Relaxed point defects in La3BiO6 (R-3)

Each is one defect in a periodic cell, named by the atoms that it adds and removes. Nearby atoms may have rearranged, and its site needn't be the most stable one. Unless it was free, the lattice is the bulk crystal's, which may come from another functional.

One interstitial Mg atom (Bi6La18MgO36, charge +1, atomic moments summing to 0.8 μB), loosely relaxed in r2SCAN:
61
Lattice="5.1265 -8.8793 0 -5.1265 -8.8793 0 0 0 -11.9497" pbc="T T T"
O -1.286 -13.495 -11.176
O 2.069 -12.13 -11.171
O -0.785 -9.898 -11.172
La 0.971 -8.263 -10.483
La -2.517 -5.59 -10.482
La 1.55 -3.909 -10.483
O 3.351 -8.616 -10.425
O -4.011 -7.477 -10.405
O 0.66 -1.667 -10.427
Bi 0.003 -11.842 -10.02
La -0.977 -15.326 -9.575
La 3.509 -10.941 -9.579
La -2.528 -9.256 -9.574
O -1.084 -7.349 -9.539
O 1.78 -6.146 -9.528
O -0.692 -4.268 -9.544
O 0.836 -13.773 -8.875
O -2.098 -11.598 -8.876
O 1.26 -10.153 -8.878
Bi 0 -5.919 -8.008
Mg -5.124 -8.879 -7.397
O -0.751 -15.948 -7.278
O 3.934 -10.434 -7.283
O -3.182 -9.136 -7.277
La 0.964 -14.218 -6.555
La -2.544 -11.481 -6.558
La 1.586 -9.816 -6.559
O 0.675 -7.582 -6.459
O -1.781 -5.67 -6.458
O 1.108 -4.507 -6.454
O -1.097 -13.287 -5.63
O 1.806 -12.065 -5.627
O -0.701 -10.165 -5.639
La -1.554 -7.931 -5.529
La 2.522 -6.265 -5.531
La -0.964 -3.573 -5.522
O 2.881 -8.629 -4.773
O -3.78 -7.063 -4.777
O 0.903 -2.075 -4.773
Bi 0.002 -0.002 -4.647
Bi 0.001 -11.837 -4.061
O -1.271 -7.632 -3.193
O 2.11 -6.168 -3.194
O -0.845 -3.963 -3.19
O 0.685 -13.489 -2.506
O -1.771 -11.606 -2.503
O 1.092 -10.423 -2.493
La 2.534 -8.502 -2.4
La -3.501 -6.824 -2.402
La 0.974 -2.435 -2.399
Bi 0.003 -5.922 -2.061
La -1.543 -13.847 -1.554
O -0.665 -16.065 -1.53
La 2.512 -12.176 -1.549
O 3.995 -10.305 -1.515
La -0.966 -9.502 -1.548
O -3.323 -9.152 -1.515
O 0.798 -7.832 -0.875
O -2.062 -5.654 -0.873
O 1.264 -4.276 -0.876
Bi -5.124 -8.879 -0.008

One interstitial S atom (Bi6La18O36S, charge -2), loosely relaxed in r2SCAN:
61
Lattice="5.1265 -8.8793 0 -5.1265 -8.8793 0 0 0 -11.9497" pbc="T T T"
O -1.33 -13.699 -11.133
O 2.198 -12.131 -11.109
O -0.927 -9.792 -11.079
O 0.738 -1.677 -10.735
La -2.559 -5.658 -10.497
La 1.572 -3.958 -10.52
O 3.316 -8.683 -10.419
La 0.909 -8.276 -10.403
O -4.027 -7.567 -10.234
Bi 0.008 -11.834 -9.978
O -0.639 -4.579 -10.033
La 3.575 -10.914 -9.548
O 1.798 -6.229 -9.471
La -0.98 -15.444 -9.425
La -2.635 -9.32 -9.328
O -1.119 -7.402 -9.286
O 0.807 -13.728 -8.865
O 1.233 -10.249 -8.897
O -1.717 -11.52 -8.63
Bi 0.014 -5.806 -8.005
S 0.52 -3.028 -7.971
O 3.652 -10.092 -7.193
O -0.815 -15.721 -7.1
O -3.036 -9.08 -7.006
La 0.973 -14.124 -6.495
La 1.496 -9.774 -6.514
O 0.68 -7.547 -6.501
O -1.783 -5.572 -6.504
La -2.499 -11.533 -6.262
Bi 5.095 -8.851 -5.994
O 1.149 -4.604 -5.651
O 1.791 -12.026 -5.551
La -1.55 -7.841 -5.512
O -1.019 -13.268 -5.356
O -0.703 -10.097 -5.396
La 2.547 -6.3 -5.356
La -0.933 -3.503 -5.447
O -3.776 -7.021 -4.866
O 2.919 -8.677 -4.73
O 0.754 -1.817 -4.746
Bi 0.07 -11.791 -3.931
O -1.244 -7.613 -3.15
O -0.857 -3.941 -3.084
O 2.057 -6.244 -3.019
La -3.571 -6.848 -2.557
O -1.776 -11.575 -2.464
La 0.958 -2.355 -2.456
O 0.69 -13.475 -2.422
La 2.594 -8.556 -2.424
O 1.111 -10.424 -2.259
Bi 0.002 -5.923 -1.989
O -0.663 -16.059 -1.717
O -3.353 -9.109 -1.554
La -1.552 -13.868 -1.52
O 4.05 -10.295 -1.456
La -0.985 -9.452 -1.462
La 2.552 -12.213 -1.434
O -2.186 -5.742 -0.874
O 1.295 -4.243 -0.908
O 0.78 -7.834 -0.777
Bi -5.08 -8.848 -0.005

One interstitial S atom (Bi6La18O36S), loosely relaxed in r2SCAN:
61
Lattice="5.1265 -8.8793 0 -5.1265 -8.8793 0 0 0 -11.9497" pbc="T T T"
O 1.897 -12.186 -11.188
O -1.251 -13.686 -11.036
O -0.915 -9.845 -11.031
O 0.732 -1.658 -10.709
O 3.297 -8.577 -10.594
La -2.596 -5.64 -10.472
La 0.902 -8.288 -10.379
La 1.571 -3.936 -10.429
O -4.056 -7.523 -10.19
O -0.698 -4.352 -10.048
Bi -0.071 -11.904 -9.907
La 3.508 -10.925 -9.947
La -2.679 -9.277 -9.355
La -0.979 -15.51 -9.329
O -1.138 -7.37 -9.322
O 1.772 -6.219 -9.336
O 1.329 -10.243 -8.904
O 0.786 -13.76 -8.755
O -2.121 -11.601 -8.723
Bi -0.038 -5.86 -7.969
O 4.028 -9.742 -7.742
S -0.272 -2.349 -7.567
O -0.704 -15.808 -6.95
O -3.044 -9.06 -6.967
La 1.626 -9.825 -6.572
O 0.7 -7.541 -6.648
La 1.026 -14.105 -6.443
La -2.582 -11.487 -6.353
O -1.749 -5.708 -6.277
O 1.133 -4.582 -6.26
Bi -5.014 -8.723 -5.855
O -0.571 -10.142 -5.621
O -1.073 -13.259 -5.471
O 1.96 -12 -5.522
La -1.458 -7.934 -5.458
La 2.543 -6.271 -5.422
La -0.868 -3.775 -5.153
O 2.903 -8.626 -4.842
O -3.787 -7.151 -4.85
O 0.919 -2.1 -4.579
Bi 0.03 -11.792 -3.971
O -1.158 -7.571 -3.116
O 1.976 -6.192 -3.085
O -0.789 -4.04 -2.876
O 0.708 -13.499 -2.565
La 2.587 -8.565 -2.472
La -3.521 -6.869 -2.529
O -1.691 -11.609 -2.428
O 1.119 -10.44 -2.401
La 1.017 -2.385 -2.309
O -0.666 -16.086 -1.754
Bi 0.049 -5.979 -1.828
O -3.29 -9.109 -1.58
La -1.499 -13.883 -1.463
La 2.483 -12.24 -1.474
La -0.94 -9.495 -1.421
O 3.997 -10.301 -1.331
O 0.853 -7.944 -0.772
O -2.26 -5.754 -0.824
O 1.44 -4.278 -0.798
Bi 0.05 -17.653 -0.039

One interstitial S atom (Bi6La18O36S, charge -1, atomic moments summing to 0.8 μB), loosely relaxed in r2SCAN:
61
Lattice="5.1265 -8.8793 0 -5.1265 -8.8793 0 0 0 -11.9497" pbc="T T T"
O -1.274 -13.79 -11.051
O 1.926 -12.184 -11.148
O -0.952 -9.763 -11.044
O 3.266 -8.611 -10.726
O 0.747 -1.641 -10.744
La 0.875 -8.292 -10.38
La -2.587 -5.625 -10.437
La 1.555 -3.962 -10.427
O -4.053 -7.539 -10.143
O -0.7 -4.319 -10.108
Bi -0.064 -11.951 -9.897
La 3.519 -10.851 -9.882
La -2.674 -9.29 -9.36
O 1.777 -6.259 -9.362
La -1.007 -15.629 -9.286
O -1.122 -7.34 -9.264
O 1.248 -10.296 -8.919
O 0.766 -13.729 -8.747
O -2.092 -11.625 -8.718
O 3.777 -9.23 -7.882
Bi 0.016 -5.874 -7.919
S -0.145 -2.494 -7.627
O -3.038 -9.069 -7
O -0.681 -15.679 -6.886
La 1.653 -9.806 -6.598
O 0.703 -7.537 -6.633
La 1.052 -14.091 -6.414
La -2.571 -11.523 -6.344
O -1.718 -5.706 -6.33
Bi 0.029 -17.653 -6.061
O 1.193 -4.666 -6.111
O 1.987 -11.975 -5.558
O -0.612 -10.147 -5.615
La -1.495 -7.946 -5.476
O -1.039 -13.232 -5.36
La 2.596 -6.281 -5.338
La -0.84 -3.75 -5.179
O -3.762 -7.154 -4.883
O 2.878 -8.659 -4.803
O 0.918 -2.142 -4.605
Bi 0.052 -11.766 -3.953
O -1.149 -7.571 -3.113
O 1.971 -6.214 -3.021
O -0.803 -4.039 -2.884
O 0.726 -13.488 -2.567
La -3.537 -6.879 -2.571
O -1.674 -11.619 -2.436
La 2.587 -8.585 -2.438
O 1.134 -10.448 -2.29
La 1.032 -2.402 -2.333
O -0.667 -16.092 -1.825
Bi 0.037 -5.989 -1.835
O -3.294 -9.13 -1.622
La -1.493 -13.898 -1.446
La 2.498 -12.256 -1.433
La -0.953 -9.489 -1.417
O 4.043 -10.3 -1.334
O 0.811 -7.919 -0.759
O -2.309 -5.781 -0.796
O 1.446 -4.267 -0.808
Bi -5.051 -8.788 -0.064

One interstitial Cl atom (Bi6ClLa18O36, charge -1), loosely relaxed in r2SCAN:
61
Lattice="5.1265 -8.8793 0 -5.1265 -8.8793 0 0 0 -11.9497" pbc="T T T"
O -1.353 -13.66 -11.118
O 2.17 -12.108 -11.116
O -0.925 -9.749 -11.075
O 0.746 -1.681 -10.667
La -2.56 -5.622 -10.487
La 1.529 -3.966 -10.548
O 3.316 -8.694 -10.409
La 0.926 -8.283 -10.414
O -4.012 -7.539 -10.247
Bi -0.022 -11.842 -9.969
O -0.692 -4.446 -9.93
La 3.528 -10.913 -9.542
O 1.778 -6.222 -9.489
La -0.983 -15.433 -9.44
La -2.61 -9.292 -9.339
O -1.086 -7.356 -9.257
O 0.789 -13.711 -8.862
O 1.239 -10.241 -8.884
O -1.747 -11.51 -8.618
Bi 0.015 -5.891 -7.966
Cl 0.588 -2.888 -7.999
O -0.825 -15.746 -7.115
O 3.647 -10.262 -7.106
O -3.021 -9.107 -7.004
O 0.658 -7.549 -6.557
La 0.968 -14.152 -6.496
La 1.494 -9.799 -6.5
O -1.78 -5.609 -6.499
La -2.431 -11.517 -6.259
Bi 5.074 -8.864 -5.975
O 1.161 -4.588 -5.838
O 1.788 -12.064 -5.531
La -1.573 -7.87 -5.499
La -0.941 -3.508 -5.457
O -1.015 -13.281 -5.366
O -0.685 -10.107 -5.378
La 2.559 -6.285 -5.389
O -3.811 -7.076 -4.855
O 2.939 -8.653 -4.753
O 0.776 -1.848 -4.781
Bi 0.082 -11.811 -3.905
O -1.261 -7.617 -3.144
O 2.074 -6.225 -3.051
O -0.855 -3.928 -3.127
O -1.778 -11.58 -2.456
La -3.572 -6.852 -2.535
La 0.96 -2.359 -2.471
O 0.693 -13.486 -2.404
La 2.599 -8.546 -2.433
O 1.122 -10.42 -2.282
Bi -0.004 -5.938 -2.007
O -0.665 -16.064 -1.662
O -3.354 -9.117 -1.556
La -1.557 -13.866 -1.512
O 4.06 -10.292 -1.471
La -0.983 -9.456 -1.467
La 2.567 -12.202 -1.447
O -2.147 -5.723 -0.863
O 1.271 -4.252 -0.901
O 0.786 -7.813 -0.795
Bi -5.071 -8.863 0

One interstitial Cl atom (Bi6ClLa18O36, charge +1), loosely relaxed in r2SCAN:
61
Lattice="5.1265 -8.8793 0 -5.1265 -8.8793 0 0 0 -11.9497" pbc="T T T"
O -1.254 -13.413 -11.087
O 1.999 -12.137 -11.08
O -0.735 -9.965 -11.084
O 3.351 -8.64 -10.887
O -4.031 -7.47 -10.878
O 0.674 -1.658 -10.877
La 0.978 -8.243 -10.499
La -2.498 -5.602 -10.5
La 1.526 -3.913 -10.499
Bi 0.003 -11.836 -9.954
O -1.116 -7.362 -9.561
O 1.799 -6.167 -9.56
O -0.687 -4.238 -9.556
La -0.988 -15.328 -9.468
La 3.519 -10.947 -9.466
La -2.532 -9.237 -9.47
O 0.87 -13.941 -8.865
O -2.25 -11.541 -8.866
O 1.388 -10.039 -8.859
Cl 5.123 -8.872 -8.534
Bi 0.002 -5.923 -7.914
O -0.969 -15.51 -7.065
O -2.714 -9.171 -7.058
O 3.681 -10.827 -7.05
La 0.937 -14.224 -6.482
La -2.527 -11.462 -6.483
La 1.599 -9.842 -6.482
O 0.701 -7.57 -6.435
O -1.778 -5.706 -6.439
O 1.081 -4.491 -6.435
Bi 0.001 -0.012 -5.795
O -0.594 -10.208 -5.454
La -1.521 -7.967 -5.454
La 2.527 -6.217 -5.45
La -1.01 -3.594 -5.451
O -1.116 -13.176 -5.433
O 1.718 -12.145 -5.45
O 3.085 -8.649 -4.784
O -3.902 -7.231 -4.789
O 0.823 -1.888 -4.788
Bi 0.005 -11.84 -4.008
O -1.368 -7.731 -3.074
O 2.254 -6.205 -3.067
O -0.882 -3.822 -3.069
O -1.832 -11.597 -2.354
La 2.563 -8.505 -2.437
La -3.515 -6.849 -2.444
La 0.958 -2.405 -2.441
O 0.706 -13.549 -2.348
O 1.131 -10.369 -2.319
Bi 0.002 -5.922 -2.022
La -1.527 -13.84 -1.474
La 2.497 -12.163 -1.468
La -0.975 -9.522 -1.472
O -0.619 -16.199 -1.408
O 4.091 -10.199 -1.411
O -3.457 -9.117 -1.398
O 0.727 -7.776 -0.873
O -1.978 -5.624 -0.874
O 1.248 -4.353 -0.876
Bi 0.001 -0.003 -0.066

One interstitial Cl atom (Bi6ClLa18O36, atomic moments summing to 0.9 μB), loosely relaxed in r2SCAN:
61
Lattice="5.1265 -8.8793 0 -5.1265 -8.8793 0 0 0 -11.9497" pbc="T T T"
O -1.251 -13.448 -11.102
O 2.026 -12.117 -11.095
O -0.768 -9.952 -11.098
O 3.271 -8.633 -10.783
O -3.98 -7.403 -10.778
O 0.709 -1.731 -10.779
La 0.964 -8.259 -10.488
La -2.506 -5.585 -10.488
La 1.545 -3.917 -10.49
Bi 0.002 -11.839 -9.965
La -0.982 -15.339 -9.476
La 3.527 -10.936 -9.473
La -2.544 -9.241 -9.476
O -1.124 -7.351 -9.527
O 1.795 -6.179 -9.53
O -0.674 -4.237 -9.526
O 0.851 -13.882 -8.846
O -2.19 -11.557 -8.844
O 1.348 -10.085 -8.842
Cl -0.001 -17.752 -8.511
Bi 0.002 -5.922 -7.941
O -0.963 -15.51 -7.061
O -2.714 -9.176 -7.052
O 3.675 -10.82 -7.045
La 0.932 -14.211 -6.48
La -2.513 -11.466 -6.477
La 1.587 -9.852 -6.477
O 0.703 -7.579 -6.433
O -1.787 -5.7 -6.436
O 1.089 -4.485 -6.429
Bi 0 -0.011 -5.787
La -1.515 -7.955 -5.462
La 2.519 -6.219 -5.457
La -1.004 -3.597 -5.458
O -1.118 -13.184 -5.429
O 1.726 -12.144 -5.446
O -0.6 -10.201 -5.445
O 3.081 -8.647 -4.793
O -3.897 -7.228 -4.798
O 0.823 -1.891 -4.796
Bi 0.005 -11.84 -3.983
O -1.331 -7.686 -3.094
O 2.195 -6.191 -3.089
O -0.865 -3.88 -3.092
O 0.704 -13.538 -2.372
O -1.822 -11.6 -2.38
O 1.123 -10.378 -2.35
La 2.576 -8.509 -2.44
La -3.529 -6.859 -2.444
La 0.954 -2.394 -2.444
Bi 0 -5.921 -2.01
O -0.646 -16.138 -1.507
La -1.534 -13.853 -1.49
La 2.512 -12.162 -1.486
O 4.049 -10.251 -1.508
La -0.978 -9.509 -1.489
O -3.394 -9.13 -1.498
O 0.743 -7.796 -0.865
O -2.003 -5.627 -0.865
O 1.257 -4.331 -0.868
Bi -5.125 -8.88 -0.046

One interstitial Al atom (AlBi6La18O36, charge +3), loosely relaxed in r2SCAN:
61
Lattice="5.1265 -8.8793 0 -5.1265 -8.8793 0 0 0 -11.9497" pbc="T T T"
O 1.702 -12.098 -11.164
O -1.24 -13.445 -11.072
O -0.878 -9.805 -11.118
O 3.347 -8.541 -10.612
La 0.983 -8.168 -10.501
La -2.543 -5.536 -10.515
La 1.48 -3.972 -10.524
O -3.938 -7.428 -10.35
Bi -0.043 -11.907 -9.948
O -0.777 -4.15 -9.919
O 0.64 -1.543 -9.932
La 3.357 -10.855 -9.789
La -2.417 -9.002 -9.543
O 1.812 -6.143 -9.55
La -0.962 -15.428 -9.436
O -1.047 -7.191 -9.338
O 0.793 -13.706 -8.855
O 1.342 -10.058 -8.897
O -3.032 -11.904 -8.318
Al 0.788 -1.846 -8.199
Bi 0.085 -5.78 -7.902
O -0.807 -1.964 -7.475
O -3.424 -9.42 -7.357
O -0.784 -15.843 -7.104
La 1.542 -9.801 -6.569
O 0.706 -7.494 -6.644
La 1.009 -14.16 -6.522
O -1.74 -5.699 -6.476
La -2.467 -11.626 -6.055
O 1.11 -4.605 -5.991
Bi -0.012 -17.66 -5.862
O -0.627 -10.071 -5.761
O 1.846 -12.041 -5.693
La -1.46 -7.887 -5.51
O -0.978 -13.357 -5.38
La 2.571 -6.318 -5.388
La -0.942 -3.575 -5.398
O -3.793 -7.281 -4.926
O 2.947 -8.696 -4.807
O 0.837 -1.904 -4.749
Bi 0.157 -11.827 -3.961
O -1.194 -7.584 -3.23
O -0.837 -3.906 -3.089
O 2.213 -6.242 -3.039
O 0.749 -13.486 -2.596
O -1.718 -11.609 -2.6
La -3.464 -6.874 -2.536
La 0.993 -2.343 -2.458
O 1.181 -10.445 -2.381
La 2.637 -8.561 -2.413
Bi 0.071 -5.926 -2.025
O -3.277 -9.1 -1.605
La -1.496 -13.824 -1.526
La 2.573 -12.213 -1.509
La -0.923 -9.488 -1.526
O -0.55 -16.114 -1.425
O 4.05 -10.321 -1.323
O 0.809 -7.838 -0.886
O -2.089 -5.683 -0.892
O 1.368 -4.232 -0.916
Bi -5.039 -8.812 -0.028

One interstitial Al atom (AlBi6La18O36, charge +1), loosely relaxed in r2SCAN:
61
Lattice="5.1265 -8.8793 0 -5.1265 -8.8793 0 0 0 -11.9497" pbc="T T T"
O 1.912 -12.188 -11.301
O -1.311 -13.462 -11.079
O -1.018 -9.804 -11.066
O 3.226 -8.379 -10.712
La 1.571 -3.894 -10.503
La 0.748 -8.027 -10.445
O -4.048 -7.411 -10.384
La -2.553 -5.519 -10.427
La 3.112 -10.641 -10.052
Bi -0.158 -11.815 -9.957
O 0.499 -1.72 -9.675
La -0.998 -15.376 -9.461
O 1.749 -6.007 -9.508
O -0.875 -3.968 -9.529
O -1.191 -7.19 -9.352
La -2.638 -9.17 -9.325
O 1.177 -9.924 -8.96
O 0.771 -13.726 -8.828
O -2.037 -11.617 -8.781
Al -0.091 -2.79 -8.298
Bi 0.135 -5.758 -7.704
O 3.683 -10.764 -7.574
O -0.74 -15.864 -7.153
O -2.946 -9.182 -7.028
La 1.617 -9.881 -6.579
La 1.023 -14.218 -6.533
La -2.533 -11.658 -6.41
O 0.785 -7.625 -6.447
O -1.715 -5.696 -6.335
Bi -5.019 -8.9 -6.002
O 1.186 -4.768 -5.811
O -0.593 -10.24 -5.587
O -0.982 -13.343 -5.534
O 1.808 -12.114 -5.489
La -1.453 -8.012 -5.503
La 2.69 -6.415 -5.333
La -0.95 -3.589 -5.342
O -3.905 -7.35 -4.89
O 3.097 -8.823 -4.786
O 0.84 -1.951 -4.808
Bi 0.025 -11.863 -4.044
O -1.27 -7.682 -3.162
O -0.833 -3.939 -3.083
O 2.318 -6.336 -2.996
O 0.68 -13.626 -2.529
La -3.511 -6.938 -2.55
La 0.969 -2.394 -2.476
O -1.804 -11.655 -2.422
O 1.112 -10.451 -2.419
La 2.624 -8.639 -2.393
Bi 0.005 -6.003 -2.017
La 2.493 -12.288 -1.588
O -3.353 -9.154 -1.576
La -1.52 -13.882 -1.483
La -0.97 -9.546 -1.479
O -0.537 -16.199 -1.364
O 4.004 -10.365 -1.314
O 0.728 -7.858 -0.862
O -1.997 -5.758 -0.873
O 1.267 -4.286 -0.834
Bi -5.029 -8.835 0.001

One interstitial Al atom (AlBi6La18O36, charge -1), loosely relaxed in r2SCAN:
61
Lattice="5.1265 -8.8793 0 -5.1265 -8.8793 0 0 0 -11.9497" pbc="T T T"
O -1.195 -13.417 -11.163
O 2.018 -12.115 -11.138
O -0.82 -9.963 -11.118
O 3.258 -8.652 -10.691
O 0.731 -1.753 -10.66
O -3.958 -7.423 -10.599
La 0.943 -8.302 -10.484
La -2.529 -5.567 -10.485
La 1.594 -3.956 -10.503
Bi -0.021 -11.894 -9.981
La 3.609 -10.845 -9.6
La -2.68 -9.248 -9.565
O 1.802 -6.227 -9.583
O -0.661 -4.247 -9.601
O -1.145 -7.371 -9.468
La -0.932 -15.551 -9.404
O 0.845 -13.879 -8.868
O -2.174 -11.597 -8.856
O 1.425 -10.066 -8.849
Bi -0.003 -5.925 -8.036
Al 0.088 -0.305 -7.432
O -3.181 -9.282 -7.169
O -1.035 -1.791 -7.188
O -1.044 -15.426 -7.108
La 0.907 -14.178 -6.516
La -2.524 -11.538 -6.507
La 1.592 -9.798 -6.549
O 0.633 -7.579 -6.5
O -1.785 -5.692 -6.529
O 1.093 -4.513 -6.432
O 1.803 -12.06 -5.662
O -0.672 -10.158 -5.692
La -1.563 -7.938 -5.557
La 2.458 -6.231 -5.478
La -0.955 -3.611 -5.515
O -1.112 -13.199 -5.355
Bi 5.079 -8.835 -4.793
O 2.766 -8.633 -4.765
O -3.74 -7.009 -4.833
O 0.91 -2.083 -4.785
Bi 0.031 -11.777 -4.026
O -1.257 -7.638 -3.228
O -0.846 -3.944 -3.167
O 2.115 -6.168 -3.097
O 0.697 -13.465 -2.546
O -1.75 -11.571 -2.519
La -3.526 -6.848 -2.469
La 2.586 -8.508 -2.39
La 0.965 -2.365 -2.445
O 1.126 -10.383 -2.331
Bi 0.01 -5.912 -2.042
O -0.658 -16.003 -1.525
La -1.518 -13.812 -1.546
La 2.518 -12.169 -1.512
O 4.006 -10.337 -1.515
La -0.957 -9.482 -1.506
O -3.277 -9.124 -1.544
O 0.757 -7.808 -0.865
O -2.09 -5.651 -0.887
O 1.293 -4.276 -0.901
Bi 0.015 -17.73 -0.064

One interstitial Al atom (AlBi6La18O36, charge -3), loosely relaxed in r2SCAN:
61
Lattice="5.1265 -8.8793 0 -5.1265 -8.8793 0 0 0 -11.9497" pbc="T T T"
Bi 0.018 -17.723 -11.937
O -1.152 -13.458 -11.103
O 2.021 -12.074 -11.088
O -0.848 -9.98 -11.073
O 3.274 -8.655 -10.62
La 0.956 -8.325 -10.493
O -3.98 -7.439 -10.47
La -2.572 -5.57 -10.488
La 1.617 -3.926 -10.511
O 0.731 -1.726 -10.544
Bi -0.016 -11.899 -9.919
O -0.661 -4.253 -9.675
La 3.613 -10.867 -9.578
O 1.793 -6.218 -9.626
La -2.651 -9.239 -9.527
O -1.136 -7.37 -9.518
La -0.963 -15.55 -9.369
O 0.823 -13.854 -8.83
O -2.135 -11.588 -8.82
O 1.425 -10.103 -8.826
Bi 0.004 -5.918 -8.111
Al 0.077 -0.324 -7.423
O -3.201 -9.275 -7.17
O -0.965 -1.848 -7.195
O -1.092 -15.367 -7.095
O 0.679 -7.602 -6.635
O -1.836 -5.705 -6.649
O 1.124 -4.469 -6.564
La 0.882 -14.17 -6.486
La -2.518 -11.504 -6.481
La 1.61 -9.811 -6.539
O -0.649 -10.094 -5.751
O 1.841 -12.086 -5.701
La -1.505 -7.862 -5.551
La 2.394 -6.209 -5.47
La -0.925 -3.681 -5.522
O -1.151 -13.177 -5.357
Bi 5.071 -8.837 -4.782
O -3.734 -7.017 -4.839
O 0.907 -2.085 -4.769
O 2.75 -8.627 -4.746
Bi 0.037 -11.773 -4.016
O -1.382 -7.845 -3.199
O 2.292 -6.162 -3.069
O -0.944 -3.768 -3.149
Bi -0.023 -5.924 -2.893
O 0.656 -13.462 -2.64
O -1.712 -11.538 -2.585
O 1.148 -10.453 -2.379
La -3.582 -6.88 -2.421
La 0.977 -2.315 -2.381
La 2.612 -8.539 -2.32
La -1.52 -13.775 -1.512
La 2.5 -12.211 -1.473
La -0.92 -9.495 -1.467
O -0.656 -16.015 -1.428
O 4.004 -10.336 -1.39
O -3.278 -9.137 -1.439
O 0.893 -8.12 -0.813
O -2.491 -5.629 -0.823
O 1.532 -3.965 -0.842

One interstitial Al atom (AlBi6La18O36, charge -2, atomic moments summing to 0.4 μB), loosely relaxed in r2SCAN:
61
Lattice="5.1265 -8.8793 0 -5.1265 -8.8793 0 0 0 -11.9497" pbc="T T T"
O -1.18 -13.484 -11.071
O 2.022 -12.044 -11.077
O -0.834 -9.993 -11.07
O 3.283 -8.631 -10.559
La 0.944 -8.316 -10.487
O -3.991 -7.408 -10.539
La -2.547 -5.537 -10.486
La 1.608 -3.905 -10.479
O 0.709 -1.719 -10.525
Bi 0 -11.842 -9.903
O -1.143 -7.352 -9.568
O 1.813 -6.196 -9.561
O -0.667 -4.215 -9.57
La -0.938 -15.482 -9.535
La 3.617 -10.832 -9.54
La -2.68 -9.208 -9.536
O 0.812 -13.879 -8.82
O -2.155 -11.525 -8.819
O 1.361 -10.116 -8.824
Bi 0 -5.922 -8.094
Al 5.119 -8.879 -7.296
O -0.754 -16.066 -7.196
O 4.028 -10.368 -7.207
O -3.306 -9.101 -7.214
O 0.703 -7.605 -6.597
O -1.812 -5.686 -6.596
O 1.116 -4.469 -6.593
La 0.955 -14.23 -6.511
La -2.55 -11.459 -6.512
La 1.605 -9.818 -6.516
O -1.15 -13.308 -5.69
O 1.855 -12.106 -5.697
O -0.699 -10.099 -5.703
La -1.499 -7.847 -5.493
La 2.44 -6.261 -5.511
La -0.921 -3.648 -5.506
O -3.719 -7.013 -4.754
O 0.913 -2.141 -4.75
Bi 5.126 -8.878 -4.661
O 2.806 -8.612 -4.744
Bi -0.001 -11.842 -4.044
O 2.341 -6.152 -3.158
O -0.959 -3.789 -3.157
O -1.367 -7.819 -3.143
Bi 0.006 -5.921 -2.911
O 0.629 -13.474 -2.601
O -1.729 -11.571 -2.6
O 1.098 -10.483 -2.579
La -3.575 -6.872 -2.355
La 0.97 -2.351 -2.354
La 2.611 -8.547 -2.349
La -1.546 -13.792 -1.484
La 2.468 -12.202 -1.485
La -0.92 -9.528 -1.477
O -0.687 -16.021 -1.385
O 3.963 -10.348 -1.397
O -3.273 -9.163 -1.401
O 0.918 -8.196 -0.816
O -2.438 -5.582 -0.817
O 1.519 -3.978 -0.807
Bi -5.123 -8.881 -0.009

One interstitial Al atom (AlBi6La18O36, atomic moments summing to 0.4 μB), loosely relaxed in r2SCAN:
61
Lattice="5.1265 -8.8793 0 -5.1265 -8.8793 0 0 0 -11.9497" pbc="T T T"
O -1.23 -13.472 -11.132
O 2.039 -12.096 -11.131
O -0.806 -9.948 -11.128
O 3.26 -8.62 -10.646
O -3.971 -7.39 -10.628
O 0.713 -1.746 -10.631
La 0.927 -8.281 -10.479
La -2.508 -5.54 -10.478
La 1.583 -3.942 -10.48
Bi -0.003 -11.848 -9.969
La -0.92 -15.485 -9.57
La 3.61 -10.814 -9.576
La -2.693 -9.223 -9.576
O -1.145 -7.349 -9.502
O 1.814 -6.2 -9.503
O -0.662 -4.215 -9.506
O 0.827 -13.869 -8.855
O -2.169 -11.548 -8.86
O 1.352 -10.097 -8.859
Bi 0.001 -5.92 -8.013
Al 5.121 -8.879 -7.299
O -0.73 -16.054 -7.223
O 4.009 -10.359 -7.23
O -3.3 -9.119 -7.237
La 0.982 -14.22 -6.53
La -2.561 -11.489 -6.537
La 1.583 -9.802 -6.537
O -1.763 -5.663 -6.455
O 0.664 -7.573 -6.446
O 1.11 -4.524 -6.444
O 1.821 -12.068 -5.657
O -0.719 -10.153 -5.68
O -1.098 -13.3 -5.638
La -1.561 -7.918 -5.509
La 2.516 -6.28 -5.505
La -0.944 -3.563 -5.507
O 2.814 -8.626 -4.752
O -3.738 -7.013 -4.763
O 0.93 -2.129 -4.757
Bi 0.001 -0.003 -4.666
Bi 0.002 -11.838 -4.049
O -1.265 -7.644 -3.191
O 2.122 -6.164 -3.183
O -0.854 -3.954 -3.189
O 0.675 -13.477 -2.533
O -1.756 -11.606 -2.525
O 1.088 -10.435 -2.493
La 2.572 -8.517 -2.409
La -3.527 -6.853 -2.417
La 0.967 -2.396 -2.413
Bi 0.001 -5.925 -2.057
O -0.686 -16.016 -1.495
La -1.543 -13.832 -1.526
La 2.506 -12.18 -1.522
O 3.97 -10.349 -1.497
La -0.961 -9.51 -1.519
O -3.271 -9.153 -1.5
O 0.766 -7.839 -0.883
O -2.055 -5.631 -0.881
O 1.282 -4.296 -0.882
Bi -5.124 -8.879 -0.084
